Relaxed structures from a DFT study of the aqueous cleavage of the Si-N bond of Si(NH2)3-NHSi(OH)3 (a cluster model of silicon nitride) by HF2⁻; 3 further explicit waters

They can include metastable forms and fragments. Learned potentials proposed many of the starting structures.

The reactants' complex (2 F, 17 H, 4 N, 6 O and 2 Si atoms, charge -1, singlet), relaxed in B3LYP-D4 in a continuum of water:
31
pbc="F F F"
N 2.748 -1.073 0.215
Si 1.349 -0.611 -0.624
N 1.344 -0.903 -2.31
N 1.18 1.216 -0.551
N -0.051 -1.243 0.114
Si -0.527 -1.313 1.77
O -0.88 -2.839 2.261
O -1.946 -0.519 1.992
O 0.691 -0.705 2.67
F -1.42 1.84 -1.101
F 1.09 1.724 2.089
O -1.484 2.086 1.555
O -0.967 0.572 -3.416
O -3.221 -0.095 -0.655
H 3.668 -0.839 -0.153
H 2.75 -1.09 1.233
H 1.323 -1.877 -2.613
H 2.027 -0.398 -2.877
H 1.262 1.528 0.453
H 1.879 1.729 -1.099
H -0.826 -1.37 -0.541
H -0.271 -3.549 2.008
H -1.87 0.474 1.893
H 0.904 0.273 2.514
H -2.986 -0.389 0.243
H -0.522 2.069 1.796
H -1.491 2.071 0.565
H -1.191 1.089 -2.606
H -0.223 0.004 -3.118
H -2.563 0.619 -0.842
H 0.223 1.52 -0.863

The products' complex (2 F, 17 H, 4 N, 6 O and 2 Si atoms, charge -1, singlet), relaxed in B3LYP-D4 in a continuum of water:
31
pbc="F F F"
N -0.173 1.975 -1.355
Si -0.405 0.642 -2.461
N 0.456 -0.835 -2.464
N -1.668 -0.145 -1.176
N 2.48 -1.36 0.53
Si 1.299 -0.362 1.285
O 1.818 -0.311 2.871
O 1.374 1.245 0.835
O -0.17 -0.95 1.071
F 0.653 1.33 -3.609
F -1.687 0.798 -3.503
O -0.399 -3.212 -0.281
O -2.078 0.295 2.387
O -0.463 2.591 2.542
H -1.357 -0.227 1.911
H 0.27 2.805 -1.746
H 0.876 1.483 0
H 1.328 -0.938 -2.973
H -2.43 0.49 -0.922
H -2.112 -0.989 -1.548
H 3.457 -1.075 0.576
H 1.468 0.413 3.411
H -1.17 -0.419 -0.297
H -0.952 2.262 -0.765
H -2.196 -0.15 3.238
H 0.391 -3.739 -0.098
H -0.285 -2.38 0.271
H -1.107 1.847 2.563
H 0.25 2.246 1.963
H 2.269 -1.709 -0.402
H 0.263 -1.622 -1.851

An intermediate (2 F, 17 H, 4 N, 6 O and 2 Si atoms, charge -1, singlet), relaxed in B3LYP-D4 in a continuum of water:
31
pbc="F F F"
N -0.451 0.619 2.39
Si -1.628 0.566 0.781
N -2.993 0.49 1.802
N -0.984 2.284 0.404
N -0.661 -0.694 0.13
Si -0.288 -1.083 -1.522
O -1.664 -1.592 -2.324
O 0.822 -2.224 -1.575
O 0.14 0.315 -2.313
F -2.592 0.683 -0.627
F 1.365 2.032 -0.791
O 2.279 0.676 1.268
O 2.559 -2.218 -3.545
O 2.594 -1.963 0.343
H -0.651 1.386 3.04
H -0.536 -0.244 2.936
H -3.932 0.416 1.425
H -2.964 0.364 2.809
H -0.894 2.897 1.22
H -0.026 2.239 -0.06
H 0 -1.134 0.767
H -2.41 -0.983 -2.213
H -1.603 2.767 -0.255
H 0.548 0.691 2.113
H 1.88 -2.195 -2.798
H 2.39 -0.252 0.959
H 1.983 1.179 0.464
H 2.358 -2.606 1.028
H 2.788 -1.29 -3.695
H 0.663 0.967 -1.77
H 1.908 -2.094 -0.391

An intermediate (2 F, 17 H, 4 N, 6 O and 2 Si atoms, charge -1, singlet), relaxed in B3LYP-D4 in a continuum of water:
31
pbc="F F F"
N -1.354 1.366 -0.028
Si 0.577 1.703 0.208
N 0.253 2.405 1.755
N 0.635 2.396 -1.373
N 0.766 -0.147 0.307
Si 0.098 -0.972 1.826
O 0.845 -0.182 3.068
O -1.467 -0.848 1.741
O 0.784 -2.456 1.845
F 2.26 1.861 0.415
F -0.256 -1.691 -1.768
O 0.418 -3.814 -0.46
O -2.621 -1.838 -0.514
O 0.751 0.201 -3.323
H -1.921 2.213 0.076
H -1.581 0.975 -0.948
H 0.976 2.988 2.172
H -0.671 2.745 2.01
H -0.197 2.816 -1.784
H 1.462 2.937 -1.62
H 1.768 -0.356 0.24
H 0.679 0.784 3.005
H -1.674 0.667 0.674
H 0.646 -3.03 1.043
H 0.371 -0.544 -2.795
H 1.259 -4.154 -0.8
H 0.191 -3.033 -1.042
H -2.272 -1.511 0.356
H -1.818 -1.799 -1.084
H 0.34 -0.638 -0.515
H 0.753 0.954 -2.689

An intermediate (2 F, 17 H, 4 N, 6 O and 2 Si atoms, charge -1, singlet), relaxed in B3LYP-D4 in a continuum of water:
31
pbc="F F F"
N -1.012 0.502 -0.086
Si 0.807 1.244 0.303
N 0.004 2.617 1.053
N 1.107 1.221 -1.425
N 1.24 -0.154 1.259
Si 0.752 -1.771 1.47
O -0.874 -1.891 1.653
O 1.237 -2.778 0.263
O 1.502 -2.266 2.857
F 2.354 1.965 0.589
F -1.402 -1.466 -2.08
O -2.207 -3.103 -0.32
O -0.693 4.357 -1.038
O 1.18 -1.546 -2.116
H -1.632 1.253 -0.404
H -1.068 -0.234 -0.819
H -0.892 2.463 1.512
H 0.593 3.175 1.67
H 0.322 1.355 -2.06
H 1.888 1.79 -1.745
H 2.177 -0.016 1.64
H -1.393 -2.383 0.957
H -1.444 0.097 0.75
H 1.473 -3.211 3.07
H 0.184 -1.581 -2.196
H -3.168 -3.009 -0.239
H -1.934 -2.47 -1.06
H -0.447 3.754 -0.281
H -1.254 5.038 -0.638
H 1.27 -2.364 -0.647
H 1.331 -0.59 -1.891

An intermediate (2 F, 17 H, 4 N, 6 O and 2 Si atoms, charge -1, singlet), relaxed in B3LYP-D4 in a continuum of water:
31
pbc="F F F"
N 2.597 -1.666 0.601
Si 1.574 -1.384 -0.827
N 2.129 -0.283 -2.033
N -0.042 -2.037 -0.813
N 0.829 0.277 0.185
Si 0.057 0.084 1.785
O -1.384 -0.641 1.539
O 1.051 -0.883 2.627
O -0.101 1.532 2.508
F 2.18 -2.742 -1.687
F -1.749 2.94 1.184
O -1.109 2.162 -1.222
O -1.626 -0.321 -2.49
O -3.458 1.002 1.145
H 3.303 -0.939 0.739
H 3.1 -2.554 0.561
H 1.799 0.672 -2.124
H 2.471 -0.647 -2.918
H -0.685 -1.819 -0.053
H -0.131 -3.016 -1.075
H 0.183 0.781 -0.444
H -2.198 -0.08 1.397
H 1.705 -1.342 1.986
H -0.746 2.162 2.048
H 1.628 0.913 0.282
H -0.54 2.823 -1.641
H -1.348 2.533 -0.328
H -1.063 -0.952 -1.976
H -1.475 0.543 -2.055
H -2.901 1.832 1.184
H -4.047 1.048 1.913
